Relaxed structures from a DFT study of a Si dangling bond (backed by two Si and one Ge) near the interface of nitrided SiO2 on Si0.75Ge0.25(110) strained to Si

They can include metastable forms and reference structures, such as a clean host or a free molecule. Learned potentials proposed many of the starting structures, and made any amorphous part.

A reaction's end (Ge24H5N8O68Si131, net moment 1 μB), relaxed in r2SCAN:
236
Lattice="10.8886 0 0 0 11.5491 0 -0.7137 -0.4219 31.6983" pbc="T T T"
Si 1.348 7.773 0.511
Si 2.522 5.64 0.675
Si 7.764 1.773 0.865
Si 7.947 5.508 0.911
Si 6.708 7.5 0.933
Si 2.82 9.535 0.875
Si 6.544 11.345 0.926
Si 7.958 9.457 1.023
Si 1.246 11.345 0.981
Si 2.338 1.883 1.077
Si 6.507 3.692 1.144
Si 1.067 3.856 1.096
Ge 10.79 7.611 2.606
Si 9.316 1.782 2.715
Si 3.777 5.723 2.738
Si 9.307 5.707 2.819
Si 3.782 1.745 2.935
Si 10.589 3.762 2.944
Ge 5.306 7.536 2.854
Si 3.955 9.499 2.893
Si 9.349 9.519 2.899
Si 5.222 11.429 2.875
Si 10.723 11.421 2.885
Ge 5.095 3.743 2.997
Si 7.948 1.808 4.679
Si 2.494 5.678 4.719
Si 1.127 7.57 4.719
Si 1.139 3.761 4.799
Si 6.621 3.753 4.83
Si 7.978 5.685 4.778
Ge 2.515 9.496 4.8
Ge 7.967 9.504 4.841
Si 6.584 11.46 4.787
Ge 2.465 1.788 4.888
Si 6.599 7.557 4.86
Si 1.094 11.411 4.853
Ge 9.279 1.79 6.687
Si 3.882 5.66 6.66
Si 9.318 5.698 6.711
Si 10.679 7.601 6.69
Ge 3.908 1.818 6.835
Si 5.282 3.766 6.756
Ge 10.696 3.762 6.764
Si 5.23 7.584 6.762
Si 3.894 9.51 6.766
Si 9.311 9.497 6.809
Si 5.276 11.412 6.759
Si 10.656 11.398 6.766
Ge 2.52 5.666 8.641
Si 1.137 7.611 8.642
Si 7.941 1.801 8.682
Si 1.153 3.716 8.729
Si 6.596 3.721 8.688
Ge 7.954 5.675 8.672
Si 6.565 7.612 8.709
Si 2.536 9.491 8.689
Si 7.959 9.505 8.734
Ge 1.147 11.432 8.715
Si 6.607 11.423 8.703
Si 2.518 1.828 8.772
Si 9.302 1.798 10.618
Si -0.191 3.69 10.647
Ge 5.229 3.74 10.643
Si 3.879 5.696 10.602
Si -0.173 7.636 10.619
Si 5.231 7.598 10.644
Si 3.841 9.477 10.648
Si -0.224 -0.116 10.674
Ge 5.222 -0.127 10.676
Si 3.833 1.811 10.707
Ge 9.364 5.67 10.658
Si 9.318 9.515 10.661
Si 7.941 1.797 12.543
Ge 2.484 5.676 12.534
Si 1.165 -0.123 12.581
Si 1.142 3.695 12.579
Si 6.593 3.697 12.591
Ge 7.934 5.669 12.637
Si 1.119 7.635 12.59
Si 6.548 7.603 12.588
Si 2.525 9.517 12.597
Ge 7.962 9.513 12.645
Si 6.58 -0.093 12.661
Si 2.522 1.787 12.66
Ge 9.281 1.804 14.512
Si -0.242 3.749 14.467
Si 5.229 3.671 14.489
Ge 3.924 5.658 14.498
Si -0.222 7.6 14.539
Si 5.255 7.646 14.535
Si 3.894 9.559 14.527
Ge -0.178 -0.148 14.552
Si 5.286 -0.115 14.649
Si 3.861 1.767 14.624
Si 9.334 5.673 14.573
Si 9.311 9.495 14.63
Si 1.1 3.73 16.355
Si 6.532 3.696 16.407
Si 2.493 5.6 16.38
Ge 1.268 7.622 16.414
Si 6.659 7.667 16.424
Si 2.418 1.819 16.519
Ge 7.926 1.791 16.541
Ge 7.905 5.646 16.509
Si 2.58 9.596 16.465
Si 1.101 -0.13 16.565
Si 8.07 9.52 16.641
Si 6.582 -0.195 16.677
Si 3.916 5.647 18.19
Si 5.218 7.57 18.222
Si 5.208 3.724 18.311
Si -0.162 3.782 18.302
Si 9.427 5.707 18.324
Si -0.019 7.514 18.379
Si -0.252 -0.067 18.542
Si 3.74 1.792 18.453
Si 9.341 1.877 18.455
Si 3.798 9.388 18.469
Si 5.072 -0.099 18.562
Si 9.472 9.39 18.613
O 0.962 3.985 19.511
O 6.331 4.014 19.523
H 8.482 1.941 19.671
O 3.19 5.857 19.655
O 5.97 7.454 19.681
O 2.736 8.914 19.656
O 0.728 0.222 19.833
O 9.049 5.942 19.939
N 0.644 7.101 19.988
O 8.618 9.049 19.99
O 5.63 0.415 20.084
N 3.158 1.426 20.118
Si 1.846 8.08 20.753
Si 1.66 1.053 20.852
Si 10.278 6.347 20.963
Si 4.617 1.298 21.052
Si 1.051 3.92 21.137
Si 6.001 4.05 21.12
O 4.959 2.852 21.34
Si 3.442 5.692 21.25
Si 5.918 7.145 21.263
O 0.886 2.347 21.486
N 5.188 5.558 21.538
Si 8.542 8.47 21.512
O 1.104 9.252 21.606
O 2.514 4.426 21.663
N -0.223 4.886 21.809
O 7.421 7.331 21.753
O 7.34 3.581 21.922
N 2.816 7.172 21.913
O 9.836 7.58 21.932
O 2.005 0.127 22.119
O 5.133 8.313 22.077
O 8.299 9.772 22.415
O 4.67 0.658 22.528
O 8.239 0.917 22.545
Si 1.71 10.231 22.734
Si 7.806 2.439 23.006
Si 3.805 8.138 22.989
O 3.082 9.555 23.267
Si 10.015 4.508 23.376
Si 8.044 11.041 23.357
O 9.182 3.106 23.578
Si 5.51 0.771 23.908
O 6.476 2.121 23.945
O 8.994 5.665 23.859
O 0.664 10.423 23.915
O 6.535 11.058 23.961
O 0.487 4.476 24.27
O 4.236 7.571 24.448
O 9.057 10.884 24.598
O 6.755 6.85 24.718
O 4.412 0.688 25.106
Si -0.335 10.632 25.135
Si 8.164 6.167 25.16
Si 5.337 6.984 25.487
Si 0.932 5.195 25.64
O 0.794 6.83 25.601
O 4.829 5.525 25.906
O 9.047 7.31 25.884
O 0.063 0.411 25.975
O 2.398 4.648 26.057
H 7.882 5.044 26.061
O -0.207 9.314 26.077
Si -0.364 7.727 26.36
Si 4.137 -0.067 26.514
O 4.955 10.112 26.503
O -0.233 4.767 26.686
Si 3.838 4.691 26.836
O 5.555 7.743 26.914
O 2.608 11.077 26.926
O 4.647 3.295 27.048
Si -0.424 0.809 27.464
O 8.976 0.171 27.61
Si 5.626 9.185 27.633
O 4.738 0.813 27.72
O -0.432 2.39 27.705
O 7.147 9.701 27.834
O -0.264 7.446 27.953
Si -0.174 3.939 28.056
Si 4.847 2.298 28.312
O 3.592 5.33 28.31
Si 1.9 10.739 28.361
O 0.618 0.15 28.525
O 1.493 9.193 28.605
Si 8.206 10.667 28.564
O 1.283 4.172 28.692
H 7.862 6.97 28.872
O 9.623 4.544 29.083
O 4.824 9.226 29.071
O 6.202 2.291 29.197
Si 0.704 7.88 29.168
O 9.341 9.726 29.225
O 3.632 2.696 29.284
Si 2.334 5.223 29.337
H 7.269 6.814 29.291
O 1.778 6.722 29.461
O 2.968 11.047 29.555
O 7.439 -0.011 29.69
O 8.609 2.384 29.976
Si 7.264 1.525 30.185
Si 4.014 10.007 30.259
Si 9.14 3.831 30.449
H 2.696 0.971 30.731
N -0.099 8.03 30.699
Si 3.425 3.094 30.837
Si 9.678 9.346 30.756
N 2.654 4.647 30.923
O 8.084 4.786 31.214
O 4.981 10.899 31.195
O 3.148 9.053 31.256
N 2.606 1.732 31.399
O -0.5 3.496 31.394
O 4.875 3.324 31.49
O 8.295 8.945 31.461
O -0.557 10.666 31.451

A reaction's end (Ge24H5N8O68Si131, net moment 1 μB), relaxed in r2SCAN:
236
Lattice="10.8886 0 0 0 11.5491 0 -0.7137 -0.4219 31.6983" pbc="T T T"
H 4.04 7.112 0.279
Si 2.988 6.082 0.512
Si 1.294 7.805 0.53
Si 7.739 1.791 0.873
Si 7.972 5.542 0.937
Si 6.729 7.532 0.925
Si 2.781 9.566 0.905
Si 6.541 11.35 0.926
Si 1.23 11.381 0.993
Si 2.366 1.899 1.068
Si 6.514 3.731 1.142
Si 1.122 3.881 1.135
Si 7.987 9.491 1.052
Ge 10.763 7.624 2.614
Si 9.299 1.8 2.719
Si 3.772 5.69 2.764
Si 9.308 5.707 2.848
Si 3.785 1.75 2.944
Si 10.593 3.771 2.948
Ge 5.307 7.527 2.869
Si 3.953 9.492 2.899
Si 9.353 9.545 2.926
Si 5.217 11.426 2.876
Si 10.716 11.448 2.896
Ge 5.114 3.738 3.007
Si 7.943 1.816 4.694
Si 2.478 5.677 4.729
Si 1.122 7.579 4.715
Si 1.131 3.758 4.811
Si 6.621 3.758 4.849
Si 7.978 5.689 4.801
Ge 2.513 9.502 4.804
Si 6.578 11.47 4.794
Ge 2.47 1.797 4.898
Si 6.606 7.568 4.861
Ge 7.964 9.522 4.861
Si 1.097 11.423 4.858
Ge 9.278 1.791 6.698
Si 3.879 5.666 6.662
Si 9.321 5.702 6.726
Si 10.68 7.607 6.692
Ge 3.907 1.822 6.846
Si 5.277 3.772 6.768
Ge 10.692 3.763 6.775
Si 5.231 7.589 6.76
Si 3.892 9.514 6.769
Si 9.314 9.504 6.82
Si 5.272 11.418 6.766
Si 10.661 11.404 6.773
Ge 2.52 5.671 8.645
Si 1.137 7.617 8.645
Ge 1.149 -0.113 8.721
Si 7.939 1.804 8.69
Si 1.154 3.72 8.735
Si 6.596 3.726 8.696
Ge 7.954 5.68 8.682
Si 6.564 7.616 8.71
Si 2.537 9.494 8.694
Si 7.959 9.509 8.741
Si 6.607 11.426 8.709
Si 2.518 1.832 8.782
Si 9.303 1.801 10.622
Ge 5.229 3.744 10.649
Si 3.88 5.7 10.605
Si -0.172 7.64 10.622
Si 5.232 7.602 10.646
Si -0.224 -0.113 10.678
Ge 5.223 -0.123 10.682
Si 3.835 1.814 10.713
Si -0.19 3.694 10.651
Ge 9.365 5.674 10.665
Si 3.843 9.48 10.652
Si 9.319 9.518 10.666
Si 7.942 1.8 12.547
Ge 2.486 5.679 12.537
Si 1.167 -0.12 12.583
Si 1.144 3.697 12.582
Si 6.595 3.7 12.596
Ge 7.936 5.672 12.643
Si 1.121 7.638 12.592
Si 6.549 7.606 12.591
Si 2.527 9.521 12.6
Ge 7.964 9.517 12.649
Si 6.582 -0.09 12.665
Si 2.523 1.79 12.664
Ge 9.283 1.807 14.515
Si 5.231 3.673 14.492
Si -0.239 3.751 14.469
Ge 3.927 5.66 14.5
Si -0.219 7.602 14.54
Si 5.257 7.649 14.537
Si 3.897 9.562 14.529
Ge -0.176 -0.146 14.554
Si 3.863 1.769 14.627
Si 9.337 5.675 14.575
Si 9.313 9.498 14.632
Si 5.289 -0.112 14.653
Si 1.104 3.732 16.355
Si 6.535 3.698 16.408
Si 2.495 5.602 16.382
Ge 1.272 7.625 16.413
Si 6.663 7.668 16.426
Si 2.422 1.821 16.521
Ge 7.929 1.793 16.543
Ge 7.909 5.647 16.508
Si 2.583 9.599 16.465
Si 1.104 -0.128 16.566
Si 8.073 9.522 16.642
Si 6.585 -0.193 16.681
Si 3.919 5.649 18.191
Si 5.222 7.571 18.222
Si 5.212 3.727 18.311
Si -0.159 3.783 18.301
Si 9.431 5.709 18.321
Si -0.014 7.515 18.376
Si -0.25 -0.066 18.541
Si 3.746 1.794 18.454
Si 9.344 1.879 18.456
Si 3.804 9.389 18.466
Si 5.076 -0.098 18.566
Si 9.475 9.39 18.611
O 0.969 3.982 19.508
O 6.335 4.017 19.523
H 8.486 1.943 19.674
O 3.195 5.857 19.657
O 5.967 7.457 19.685
O 2.745 8.909 19.654
O 0.732 0.223 19.83
O 9.049 5.947 19.934
N 0.649 7.099 19.983
O 8.618 9.045 19.985
O 5.629 0.413 20.092
N 3.162 1.432 20.118
Si 1.853 8.076 20.749
Si 1.664 1.055 20.848
Si 10.281 6.348 20.957
Si 4.618 1.3 21.057
Si 1.053 3.92 21.134
Si 6.005 4.05 21.12
O 4.964 2.853 21.342
Si 3.445 5.691 21.252
Si 5.919 7.144 21.266
O 0.887 2.346 21.484
N 5.191 5.557 21.541
Si 8.543 8.467 21.507
O 1.11 9.251 21.594
O 2.515 4.425 21.663
N -0.225 4.884 21.799
O 7.424 7.327 21.752
O 7.345 3.579 21.92
N 2.819 7.171 21.914
O 9.839 7.581 21.928
O 2.016 0.127 22.11
O 5.138 8.31 22.087
O 8.294 9.769 22.407
O 4.668 0.666 22.536
O 8.24 0.913 22.541
Si 1.715 10.231 22.722
Si 7.812 2.436 23.002
Si 3.807 8.137 22.994
O 3.081 9.554 23.267
Si 10.013 4.506 23.364
Si 8.043 11.037 23.351
O 9.189 3.099 23.571
O 8.984 5.657 23.845
Si 5.516 0.774 23.913
O 6.485 2.122 23.946
O 0.656 10.428 23.89
O 6.535 11.057 23.958
O 0.488 4.479 24.251
O 4.235 7.576 24.457
O 9.054 10.871 24.591
O 6.754 6.856 24.722
O 4.431 0.696 25.122
Si -0.333 10.625 25.117
Si 8.166 6.171 25.15
Si 5.336 6.983 25.493
Si 0.935 5.179 25.629
O 0.809 6.816 25.612
O 4.829 5.519 25.896
O 9.061 7.316 25.854
O 0.066 0.407 25.954
O 2.403 4.615 26.026
H 7.887 5.054 26.06
O -0.184 9.31 26.056
Si -0.355 7.726 26.349
Si 4.167 -0.054 26.534
O 4.949 10.101 26.512
O -0.247 4.748 26.658
Si 3.841 4.667 26.813
O 5.555 7.732 26.928
O 2.63 11.118 26.944
O 4.677 3.287 27.046
Si -0.446 0.789 27.437
O 8.959 0.134 27.562
O 4.824 0.808 27.73
O -0.513 2.369 27.685
Si 5.599 9.174 27.654
O -0.279 7.466 27.945
O 7.11 9.697 27.903
Si -0.208 3.911 28.023
Si 4.919 2.302 28.316
O 3.562 5.305 28.279
Si 1.897 10.745 28.358
O 0.6 0.143 28.504
O 1.27 4.09 28.626
O 1.508 9.189 28.603
Si 8.199 10.675 28.57
O 9.622 4.549 29.068
O 4.768 9.206 29.075
O 6.295 2.345 29.187
Si 0.699 7.877 29.16
O 9.343 9.741 29.223
O 3.695 2.659 29.29
Si 2.288 5.164 29.282
O 1.724 6.664 29.423
O 2.959 11.068 29.555
O 7.502 0.046 29.701
O 8.703 2.421 30.143
Si 7.325 1.575 30.217
Si 3.985 10.011 30.265
Si 9.203 3.918 30.495
H 2.736 0.936 30.741
N -0.1 8.054 30.692
Si 3.436 3.079 30.829
Si 9.685 9.374 30.753
N 2.584 4.573 30.859
O 8.119 4.859 31.232
O 4.994 10.871 31.186
O 3.085 9.102 31.268
N 2.668 1.696 31.412
O -0.378 3.76 31.428
H 5.232 7.206 31.361
O -0.55 10.697 31.445
O 4.861 3.402 31.505
O 8.305 8.977 31.47

A reaction's end (Ge24H5N8O68Si131, net moment 1 μB), relaxed in r2SCAN:
236
Lattice="10.8886 0 0 0 11.5491 0 -0.7137 -0.4219 31.6983" pbc="T T T"
Si 1.352 7.774 0.513
Si 2.526 5.642 0.677
Si 7.766 1.772 0.866
Si 7.956 5.51 0.916
Si 6.711 7.499 0.934
Si 2.824 9.536 0.877
Si 6.548 11.344 0.925
Si 7.961 9.455 1.021
Si 1.25 11.347 0.985
Si 2.348 1.883 1.079
Si 6.514 3.694 1.143
Si 1.076 3.854 1.097
Ge 10.795 7.613 2.608
Si 9.319 1.784 2.715
Si 3.782 5.724 2.739
Si 9.312 5.709 2.825
Si 3.79 1.746 2.937
Si 10.593 3.763 2.943
Ge 5.311 7.536 2.856
Si 3.96 9.5 2.894
Si 9.354 9.521 2.896
Si 5.228 11.429 2.876
Si 10.728 11.423 2.888
Ge 5.102 3.745 2.997
Si 7.952 1.81 4.679
Si 2.498 5.679 4.72
Si 1.132 7.572 4.72
Si 1.143 3.762 4.798
Si 6.625 3.755 4.831
Si 7.982 5.687 4.782
Ge 2.52 9.497 4.801
Ge 7.972 9.505 4.841
Si 6.59 11.461 4.788
Ge 2.471 1.79 4.888
Si 6.603 7.559 4.861
Si 1.098 11.413 4.855
Ge 9.283 1.792 6.688
Si 3.886 5.662 6.66
Si 9.323 5.699 6.714
Si 10.683 7.603 6.691
Ge 3.912 1.82 6.835
Si 5.286 3.768 6.757
Ge 10.7 3.764 6.764
Si 5.234 7.586 6.763
Si 3.898 9.512 6.766
Si 9.315 9.499 6.809
Si 5.28 11.414 6.76
Si 10.661 11.4 6.768
Ge 2.524 5.668 8.641
Si 1.141 7.614 8.642
Ge 1.151 -0.115 8.716
Si 7.945 1.803 8.682
Si 1.157 3.718 8.729
Si 6.6 3.723 8.689
Ge 7.958 5.677 8.674
Si 6.569 7.614 8.71
Si 2.54 9.493 8.69
Si 7.963 9.507 8.733
Si 6.612 11.425 8.704
Si 2.522 1.83 8.773
Si 9.306 1.8 10.618
Si -0.187 3.692 10.647
Ge 5.232 3.742 10.643
Si 3.883 5.698 10.602
Si -0.169 7.638 10.619
Si 5.235 7.601 10.644
Si 3.845 9.479 10.648
Si -0.22 -0.113 10.675
Ge 5.226 -0.124 10.677
Si 3.837 1.813 10.707
Ge 9.368 5.672 10.659
Si 9.322 9.518 10.66
Si 7.944 1.8 12.543
Ge 2.488 5.678 12.534
Si 1.169 -0.12 12.581
Si 1.145 3.697 12.579
Si 6.597 3.7 12.592
Ge 7.938 5.671 12.638
Si 1.123 7.638 12.59
Si 6.551 7.606 12.589
Si 2.528 9.52 12.597
Ge 7.966 9.516 12.644
Si 6.584 -0.09 12.661
Si 2.525 1.79 12.66
Ge 9.284 1.807 14.512
Si 5.232 3.674 14.489
Si -0.238 3.751 14.467
Ge 3.927 5.661 14.498
Si -0.219 7.602 14.539
Si 5.258 7.649 14.534
Si 3.898 9.562 14.527
Ge -0.174 -0.146 14.552
Si 5.289 -0.112 14.649
Si 3.864 1.77 14.624
Si 9.337 5.676 14.573
Si 9.314 9.498 14.63
Si 1.103 3.733 16.354
Si 6.534 3.699 16.407
Si 2.495 5.602 16.38
Ge 1.271 7.625 16.414
Si 6.662 7.67 16.424
Si 2.421 1.821 16.519
Ge 7.929 1.794 16.54
Ge 7.908 5.649 16.508
Si 2.583 9.599 16.464
Si 1.104 -0.127 16.565
Si 8.073 9.523 16.64
Si 6.585 -0.192 16.677
Si 3.919 5.65 18.19
Si 5.221 7.572 18.221
Si 5.21 3.727 18.311
Si -0.16 3.785 18.301
Si 9.429 5.71 18.324
Si -0.017 7.517 18.378
Si -0.25 -0.064 18.541
Si 3.742 1.794 18.453
Si 9.344 1.88 18.454
Si 3.801 9.391 18.468
Si 5.075 -0.096 18.562
Si 9.474 9.393 18.612
O 0.964 3.988 19.511
O 6.333 4.017 19.522
H 8.485 1.944 19.671
O 3.192 5.86 19.654
O 5.973 7.456 19.679
O 2.738 8.917 19.655
O 0.729 0.225 19.833
O 9.05 5.945 19.938
N 0.645 7.104 19.987
O 8.619 9.052 19.989
O 5.631 0.418 20.085
N 3.159 1.429 20.118
Si 1.847 8.083 20.751
Si 1.662 1.056 20.852
Si 10.28 6.351 20.962
Si 4.619 1.301 21.052
Si 1.052 3.924 21.137
Si 6.003 4.053 21.119
Si 3.443 5.696 21.249
O 4.961 2.855 21.34
Si 5.92 7.147 21.262
O 0.887 2.35 21.485
N 5.189 5.561 21.538
Si 8.543 8.474 21.511
O 1.106 9.255 21.604
O 2.515 4.429 21.662
N -0.222 4.889 21.809
O 7.423 7.335 21.753
O 7.341 3.584 21.921
N 2.817 7.175 21.911
O 9.838 7.584 21.931
O 2.005 0.131 22.119
O 5.135 8.317 22.075
O 8.299 9.775 22.414
O 4.671 0.661 22.528
O 8.24 0.92 22.545
Si 1.711 10.234 22.733
Si 7.808 2.442 23.006
Si 3.807 8.142 22.986
O 3.084 9.559 23.265
Si 10.016 4.512 23.375
Si 8.045 11.044 23.357
O 9.183 3.109 23.578
Si 5.511 0.774 23.908
O 6.478 2.125 23.945
O 8.993 5.668 23.856
O 0.665 10.423 23.914
O 6.536 11.062 23.96
O 0.486 4.479 24.27
O 4.237 7.575 24.445
O 9.058 10.886 24.597
O 6.756 6.854 24.718
O 4.413 0.694 25.106
Si -0.334 10.633 25.135
Si 8.165 6.17 25.159
Si 5.337 6.989 25.485
Si 0.932 5.197 25.641
O 0.795 6.832 25.603
O 4.828 5.531 25.906
O 9.049 7.313 25.881
O 0.065 0.413 25.973
O 2.399 4.649 26.055
H 7.882 5.045 26.058
O -0.206 9.317 26.078
Si -0.364 7.729 26.361
Si 4.141 -0.061 26.515
O 4.972 10.126 26.504
O -0.233 4.768 26.686
Si 3.838 4.694 26.834
O 5.55 7.751 26.91
O 2.615 11.073 26.926
O 4.65 3.301 27.049
Si -0.423 0.809 27.462
O 8.977 0.168 27.607
Si 5.629 9.19 27.634
O 4.735 0.821 27.722
O -0.434 2.39 27.706
O 7.155 9.686 27.848
O -0.262 7.448 27.954
Si -0.174 3.94 28.056
Si 4.85 2.305 28.314
O 3.589 5.336 28.308
Si 1.903 10.74 28.36
O 0.622 0.153 28.521
O 1.496 9.194 28.608
Si 8.211 10.665 28.566
O 1.283 4.172 28.693
H 6.229 6.028 28.915
O 9.624 4.545 29.086
H 6.938 5.909 29.103
O 4.822 9.229 29.069
O 6.205 2.293 29.198
Si 0.705 7.882 29.169
O 9.352 9.732 29.229
O 3.636 2.705 29.285
Si 2.333 5.224 29.338
O 1.777 6.722 29.463
O 2.969 11.05 29.556
O 7.441 -0.01 29.688
O 8.611 2.385 29.981
Si 7.266 1.526 30.186
Si 4.015 10.01 30.259
Si 9.153 3.827 30.455
H 2.702 0.976 30.731
N -0.096 8.032 30.702
Si 3.431 3.099 30.839
Si 9.681 9.347 30.759
N 2.656 4.651 30.924
O 8.112 4.791 31.23
O 4.984 10.9 31.194
O 3.15 9.055 31.256
N 2.616 1.734 31.402
O -0.481 3.482 31.387
O 4.881 3.332 31.491
O 8.293 8.939 31.452
O -0.559 10.666 31.461

A reaction's end (Ge24H5N8O68Si131, net moment 1 μB), relaxed in r2SCAN:
236
Lattice="10.8886 0 0 0 11.5491 0 -0.7137 -0.4219 31.6983" pbc="T T T"
H 5.426 7.362 0.169
Si 6.907 7.467 0.168
Si 1.353 7.789 0.508
Si 2.524 5.652 0.659
Si 7.76 1.778 0.849
Si 7.99 5.499 0.874
Si 2.83 9.545 0.882
Si 6.531 11.352 0.919
Si 7.926 9.448 0.985
Si 1.278 11.368 0.983
Si 2.394 1.889 1.114
Si 6.519 3.711 1.136
Si 1.103 3.837 1.089
Ge 10.79 7.616 2.603
Si 9.311 1.785 2.698
Si 3.798 5.742 2.72
Si 9.299 5.72 2.81
Si 10.685 11.399 2.846
Si 10.581 3.773 2.911
Si 3.959 9.527 2.904
Si 9.296 9.487 2.887
Si 5.24 11.446 2.885
Si 3.818 1.763 2.963
Ge 5.118 3.764 2.998
Ge 5.278 7.574 2.988
Si 7.956 1.818 4.673
Si 2.502 5.689 4.707
Si 1.132 7.58 4.712
Si 1.132 3.775 4.774
Si 6.633 3.766 4.834
Si 7.997 5.691 4.788
Ge 2.505 9.513 4.805
Si 1.067 11.418 4.825
Si 6.598 11.467 4.795
Ge 2.449 1.795 4.878
Si 6.626 7.564 4.916
Ge 7.979 9.515 4.867
Ge 9.285 1.802 6.684
Si 3.884 5.665 6.656
Si 9.332 5.705 6.718
Si 10.692 7.608 6.692
Ge 3.899 1.823 6.826
Si 5.282 3.77 6.752
Ge 10.707 3.771 6.757
Si 5.226 7.59 6.79
Si 3.897 9.521 6.763
Si 9.327 9.506 6.822
Si 5.278 11.423 6.758
Si 10.662 11.41 6.762
Ge 2.527 5.67 8.641
Si 1.147 7.618 8.642
Ge 1.155 -0.108 8.71
Si 7.945 1.809 8.679
Si 1.16 3.721 8.725
Si 6.597 3.727 8.684
Ge 7.958 5.681 8.672
Si 6.569 7.619 8.727
Si 2.543 9.499 8.689
Si 7.963 9.513 8.738
Si 6.612 11.432 8.702
Si 2.526 1.835 8.774
Si 9.307 1.804 10.614
Si -0.186 3.696 10.642
Ge 5.235 3.745 10.642
Si 3.885 5.701 10.602
Si -0.168 7.641 10.617
Si 3.848 9.484 10.648
Si -0.219 -0.109 10.669
Ge 5.23 -0.12 10.676
Si 3.841 1.816 10.707
Ge 9.369 5.675 10.656
Si 5.236 7.603 10.656
Si 9.324 9.522 10.662
Si 7.947 1.802 12.541
Ge 2.489 5.68 12.532
Si 1.17 -0.117 12.577
Si 1.147 3.699 12.575
Si 6.6 3.702 12.59
Ge 7.941 5.673 12.637
Si 1.124 7.64 12.587
Si 6.554 7.608 12.596
Si 2.53 9.523 12.595
Ge 7.969 9.518 12.645
Si 6.587 -0.088 12.66
Si 2.527 1.792 12.658
Ge -0.172 -0.144 14.549
Ge 9.286 1.808 14.509
Si 5.234 3.674 14.486
Si -0.236 3.752 14.464
Ge 3.93 5.661 14.496
Si -0.216 7.603 14.536
Si 5.259 7.65 14.539
Si 3.9 9.563 14.525
Si 5.292 -0.111 14.647
Si 3.866 1.771 14.622
Si 9.34 5.676 14.571
Si 9.317 9.499 14.629
Si 1.106 3.732 16.351
Si 6.537 3.698 16.404
Si 2.498 5.602 16.378
Ge 1.274 7.625 16.41
Si 6.667 7.669 16.426
Si 2.424 1.822 16.516
Ge 7.931 1.794 16.537
Ge 7.911 5.648 16.505
Si 2.585 9.6 16.461
Si 1.106 -0.126 16.562
Si 8.076 9.523 16.637
Si 6.587 -0.192 16.675
Si 3.922 5.649 18.187
Si 5.224 7.571 18.22
Si 5.213 3.726 18.308
Si -0.157 3.783 18.298
Si 9.433 5.708 18.319
Si -0.013 7.514 18.373
Si -0.249 -0.066 18.538
Si 3.744 1.794 18.451
Si 9.345 1.879 18.451
Si 3.805 9.39 18.462
Si 5.076 -0.096 18.56
Si 9.477 9.39 18.606
O 0.966 3.984 19.508
O 6.337 4.018 19.518
O 2.745 8.909 19.648
H 8.487 1.943 19.668
O 3.196 5.856 19.652
O 5.967 7.459 19.683
O 0.73 0.224 19.83
O 9.053 5.944 19.933
N 0.65 7.099 19.98
O 8.619 9.044 19.979
O 5.631 0.415 20.085
N 3.16 1.428 20.115
Si 1.853 8.077 20.744
Si 1.663 1.054 20.85
Si 4.619 1.301 21.049
Si 10.283 6.349 20.957
Si 1.054 3.921 21.134
Si 6.007 4.051 21.116
Si 3.446 5.691 21.248
O 4.964 2.854 21.334
Si 5.92 7.145 21.264
O 0.888 2.348 21.483
N 5.192 5.558 21.537
Si 8.543 8.47 21.503
O 1.111 9.252 21.59
O 2.517 4.425 21.66
O 7.425 7.329 21.749
N -0.22 4.888 21.804
O 7.346 3.581 21.916
N 2.82 7.171 21.908
O 9.84 7.583 21.924
O 2.005 0.128 22.116
O 5.138 8.312 22.085
O 8.294 9.774 22.398
O 4.667 0.665 22.527
O 8.244 0.918 22.541
Si 1.71 10.228 22.723
Si 7.813 2.44 23.001
Si 3.806 8.137 22.99
O 3.081 9.553 23.263
Si 8.041 11.039 23.346
Si 10.017 4.512 23.371
O 9.188 3.108 23.573
O 8.991 5.667 23.849
Si 5.513 0.776 23.904
O 6.482 2.124 23.94
O 0.651 10.407 23.894
O 6.533 11.06 23.948
O 0.49 4.484 24.264
O 4.232 7.57 24.45
O 9.048 10.867 24.589
O 6.757 6.864 24.719
O 4.421 0.698 25.106
Si -0.341 10.621 25.119
Si 8.164 6.172 25.153
Si 5.337 6.986 25.487
Si 0.94 5.203 25.633
O 0.802 6.837 25.597
O 0.058 0.404 25.948
O 4.843 5.519 25.898
O 9.053 7.31 25.874
O 2.409 4.656 26.044
H 7.879 5.046 26.051
O -0.205 9.314 26.072
Si -0.361 7.728 26.357
Si 4.151 -0.061 26.513
O 4.977 10.122 26.497
O -0.224 4.776 26.681
Si 3.847 4.691 26.829
O 5.54 7.739 26.921
O 2.622 11.08 26.916
O 4.651 3.293 27.046
Si -0.431 0.798 27.437
O 8.965 0.166 27.591
Si 5.626 9.185 27.632
O 4.752 0.815 27.723
O -0.416 2.381 27.661
O 7.159 9.662 27.837
O -0.264 7.452 27.95
Si -0.148 3.922 28.033
Si 4.861 2.301 28.313
O 3.604 5.336 28.302
Si 1.9 10.74 28.344
O 0.609 0.139 28.495
O 1.511 9.189 28.589
Si 8.205 10.658 28.551
O 1.314 4.151 28.659
O 9.661 4.493 29.089
O 4.814 9.25 29.065
O 6.225 2.304 29.191
Si 0.712 7.884 29.158
O 9.354 9.742 29.22
O 3.649 2.694 29.289
Si 2.34 5.217 29.321
O 1.769 6.71 29.446
O 2.954 11.067 29.545
O 7.408 -0.033 29.666
O 8.661 2.297 29.942
Si 7.277 1.506 30.166
Si 4.001 10.032 30.25
Si 9.228 3.722 30.441
H 6.587 7.146 30.425
H 2.7 0.982 30.739
N -0.078 8.058 30.694
Si 9.745 9.414 30.749
Si 3.437 3.102 30.838
N 2.648 4.647 30.909
O 3.138 9.076 31.248
O 4.962 10.925 31.191
O -0.383 3.355 31.336
O 8.207 4.644 31.267
N 2.645 1.732 31.422
O -0.428 10.741 31.366
O 4.884 3.368 31.486
O 8.4 9.097 31.544
